Relaxed crystal structures

SrCoAl (P4/nmm), relaxed in r2SCAN:
{"group": "P4/nmm", "origin": 1, "cell": {"a": 4.47, "c": 7.142}, "sites": [["Co", "2a", 0, 0, 0], ["Al", "2c", 0, 0.5, 0.1395], ["Sr", "2c", 0, 0.5, 0.6863]]}

Li2Co3Al4 (I4/mmm), relaxed in r2SCAN:
{"group": "I4/mmm", "cell": {"a": 2.835, "c": 29.199}, "sites": [["Co", "2a", 0, 0, 0], ["Co", "4e", 0, 0, 0.0979], ["Al", "4e", 0, 0, 0.4513], ["Al", "4e", 0, 0, 0.3539], ["Li", "4e", 0, 0, 0.2128]]}

Li4Co2Al5 (Cmcm), relaxed in r2SCAN:
{"group": "Cmcm", "cell": {"a": 4.117, "b": 34.991, "c": 4.12}, "sites": [["Co", "4c", 0, 0.2917, 0.25], ["Co", "4c", 0, 0.1239, 0.25], ["Li", "4c", 0, 0.2084, 0.25], ["Li", "4c", 0, 0.3731, 0.25], ["Li", "4c", 0, 0.4712, 0.25], ["Li", "4c", 0, 0.0327, 0.25], ["Al", "4c", 0, 0.75, 0.25], ["Al", "4c", 0, 0.8331, 0.25], ["Al", "4c", 0, 0.6668, 0.25], ["Al", "4c", 0, 0.9152, 0.25], ["Al", "4c", 0, 0.5843, 0.25]]}

SrCoAl2 (Cmcm), relaxed in r2SCAN:
{"group": "Cmcm", "cell": {"a": 4.108, "b": 11.392, "c": 7.147}, "sites": [["Sr", "4c", 0, 0.4562, 0.25], ["Co", "4c", 0, 0.7229, 0.25], ["Al", "8f", 0, 0.1887, 0.0652]]}

SrCoAl4 (Pmma), relaxed in r2SCAN:
{"group": "Pmma", "cell": {"a": 7.782, "b": 3.972, "c": 7.32}, "sites": [["Sr", "2e", 0.25, 0, 0.4014], ["Co", "2e", 0.25, 0, 0.8343], ["Al", "2a", 0, 0, 0], ["Al", "2f", 0.25, 0.5, 0.0507], ["Al", "4j", 0.0746, 0.5, 0.7332]]}

Ba3Co4Al17 (Cmmm), relaxed in r2SCAN:
{"group": "Cmmm", "cell": {"a": 7.851, "b": 29.245, "c": 3.989}, "sites": [["Ba", "2b", 0.5, 0, 0], ["Ba", "4i", 0, 0.2242, 0], ["Co", "4i", 0, 0.0776, 0], ["Co", "4i", 0, 0.3427, 0], ["Al", "2a", 0, 0, 0], ["Al", "8p", 0.2527, 0.1166, 0], ["Al", "8q", 0.1764, 0.0503, 0.5], ["Al", "8q", 0.3301, 0.1808, 0.5], ["Al", "4j", 0, 0.1302, 0.5], ["Al", "4j", 0, 0.3997, 0.5]]}

LiCoAl2 (P4/mmm), relaxed in r2SCAN:
{"group": "P4/mmm", "cell": {"a": 2.907, "c": 6.171}, "sites": [["Co", "1a", 0, 0, 0], ["Li", "1b", 0, 0, 0.5], ["Al", "2h", 0.5, 0.5, 0.2195]]}

CoGa2Al2 (P4mm), relaxed in r2SCAN:
{"group": "P4mm", "cell": {"a": 4.014, "c": 5.241}, "sites": [["Co", "1a", 0, 0, 0], ["Ga", "2c", 0.5, 0, 0.2594], ["Al", "2c", 0.5, 0, 0.7522]]}

CoGe2Si2 (P4bm), relaxed in r2SCAN:
{"group": "P4bm", "cell": {"a": 5.444, "c": 5.001}, "sites": [["Co", "2a", 0, 0, 0.5], ["Si", "4c", 0.1606, 0.6606, 0.2737], ["Ge", "4c", 0.2224, 0.7224, 0.7913]]}

NaCoAl4 (Pmma), relaxed in r2SCAN:
{"group": "Pmma", "cell": {"a": 7.772, "b": 3.843, "c": 6.823}, "sites": [["Na", "2e", 0.25, 0, 0.3962], ["Co", "2e", 0.25, 0, 0.8193], ["Al", "2a", 0, 0, 0], ["Al", "2f", 0.25, 0.5, 0.0472], ["Al", "4j", 0.0712, 0.5, 0.7006]]}

SrCoAl4 (Pmma), relaxed in PBEsol:
{"group": "Pmma", "cell": {"a": 7.751, "b": 3.962, "c": 7.166}, "sites": [["Sr", "2e", 0.25, 0, 0.3958], ["Co", "2e", 0.25, 0, 0.8288], ["Al", "2a", 0, 0, 0], ["Al", "2f", 0.25, 0.5, 0.0481], ["Al", "4j", 0.0728, 0.5, 0.7216]]}

SrCoAl4 (Cmcm), relaxed in r2SCAN:
{"group": "Cmcm", "cell": {"a": 4.076, "b": 16.284, "c": 6.745}, "sites": [["Sr", "4c", 0, 0.1176, 0.25], ["Co", "4c", 0, 0.7741, 0.25], ["Al", "4c", 0, 0.9157, 0.25], ["Al", "4b", 0, 0.5, 0], ["Al", "8f", 0, 0.3041, 0.0572]]}

SrCoAl4 (P6/mmm), relaxed in r2SCAN:
{"group": "P6/mmm", "cell": {"a": 14.093, "c": 4.023}, "sites": [["Sr", "1a", 0, 0, 0], ["Sr", "2c", "1/3", "2/3", 0], ["Sr", "3f", 0.5, 0, 0], ["Co", "6l", 0.1879, 0.3758, 0], ["Al", "6j", 0.2728, 0, 0], ["Al", "6m", 0.1182, 0.2364, 0.5], ["Al", "12q", 0.4324, 0.1253, 0.5]]}
